Relaxed crystal structures

Hg2OI (C2/c), relaxed in r2SCAN+rVV10:
{"group": "C2/c", "cell": {"a": 17.797, "b": 6.985, "c": 6.62, "beta": 101.98}, "sites": [["Hg", "8f", 0.0735, 0.1611, 0.2772], ["Hg", "8f", 0.2477, 0.0977, 0.7251], ["O", "8f", 0.1966, 0.1453, 0.3359], ["I", "8f", 0.1115, 0.3293, 0.8157]]}

RaBiO2I (I41/amd), relaxed in r2SCAN+rVV10:
{"group": "I4_1/amd", "origin": 2, "cell": {"a": 6.016, "c": 28.943}, "sites": [["Ra", "8e", 0, 0.25, 0.5532], ["Bi", "8e", 0, 0.25, 0.0328], ["I", "4a", 0, 0.75, 0.125], ["I", "4b", 0, 0.25, 0.375], ["O", "16f", 0.222, 0, 0]]}

Ra2Bi4O7I2 (P1), relaxed in r2SCAN+rVV10:
{"group": "P1", "cell": {"a": 5.921, "b": 5.911, "c": 9.997, "alpha": 90.1, "beta": 88.79, "gamma": 91.03}, "sites": [["Bi", "1a", 0.975, 0.005, 0.008], ["Bi", "1a", 0.509, 0.5214, 1.0126], ["Bi", "1a", 0.5079, 0.0054, 0.2772], ["Bi", "1a", -0.0199, 0.5169, 0.7913], ["Ra", "1a", -0.0171, 0.5307, 0.2947], ["Ra", "1a", 0.4665, 0.0249, 0.7408], ["O", "1a", 0.6495, 0.2831, 0.1741], ["O", "1a", 0.2063, 0.9296, 0.1799], ["O", "1a", 0.7007, 0.7748, 0.1658], ["O", "1a", 0.1928, 0.2876, 0.9028], ["O", "1a", 0.7193, 0.3041, 0.8884], ["O", "1a", 0.1858, 0.7672, 0.8953], ["O", "1a", 0.7297, 0.7493, 0.8846], ["I", "1a", -0.0232, 0.0229, 0.5255], ["I", "1a", 0.4818, 0.5223, 0.5197]]}

AcBi2O4I (Pmmn), relaxed in r2SCAN+rVV10:
{"group": "Pmmn", "origin": 2, "cell": {"a": 5.755, "b": 5.793, "c": 9.77}, "sites": [["Bi", "2a", 0.25, 0.25, 0.2459], ["Bi", "2b", 0.25, 0.75, 0.9923], ["Ac", "2a", 0.25, 0.25, 0.7306], ["O", "8g", 0.0053, 0.011, 0.1475], ["I", "2b", 0.25, 0.75, 0.4989]]}

PbBiO2I (P21/m), relaxed in r2SCAN:
{"group": "P2_1/m", "cell": {"a": 7.822, "b": 4.201, "c": 7.836, "beta": 104.29}, "sites": [["Bi", "2e", 0.9126, 0.25, 0.1502], ["Pb", "2e", 0.4247, 0.25, 0.1649], ["O", "2e", 0.0939, 0.25, 0.9701], ["O", "2e", 0.6424, 0.25, 0.0002], ["I", "2e", 0.2643, 0.25, 0.5693]]}

PbBiO2I (C2/m), relaxed in r2SCAN:
{"group": "C2/m", "cell": {"a": 14.404, "b": 4.097, "c": 8.097, "beta": 106.91}, "sites": [["Bi", "4i", 0.3317, 0, 0.1673], ["Pb", "4i", 0.3399, 0, 0.6671], ["O", "4i", 0.2413, 0, 0.8881], ["O", "4i", 0.2542, 0, 0.3597], ["I", "2a", 0, 0, 0], ["I", "2c", 0, 0, 0.5]]}

PbBiO2I (C2/m), relaxed in r2SCAN+rVV10:
{"group": "C2/m", "cell": {"a": 28.43, "b": 4.112, "c": 7.967, "beta": 90.51}, "sites": [["Bi", "4i", 0.1593, 0, 1.0045], ["Bi", "4i", 0.5796, 0, 0.7498], ["Pb", "4i", 0.163, 0, 0.4949], ["Pb", "4i", 0.5756, 0, 0.2539], ["O", "4i", 0.1144, 0, 0.7669], ["O", "4i", 0.1203, 0, 0.2353], ["O", "4i", 0.6246, 0, 0.9812], ["O", "4i", 0.6185, 0, 0.5176], ["I", "4i", 0.2663, 0, 0.7592], ["I", "2a", 0, 0, 0], ["I", "2c", 0, 0, 0.5]]}
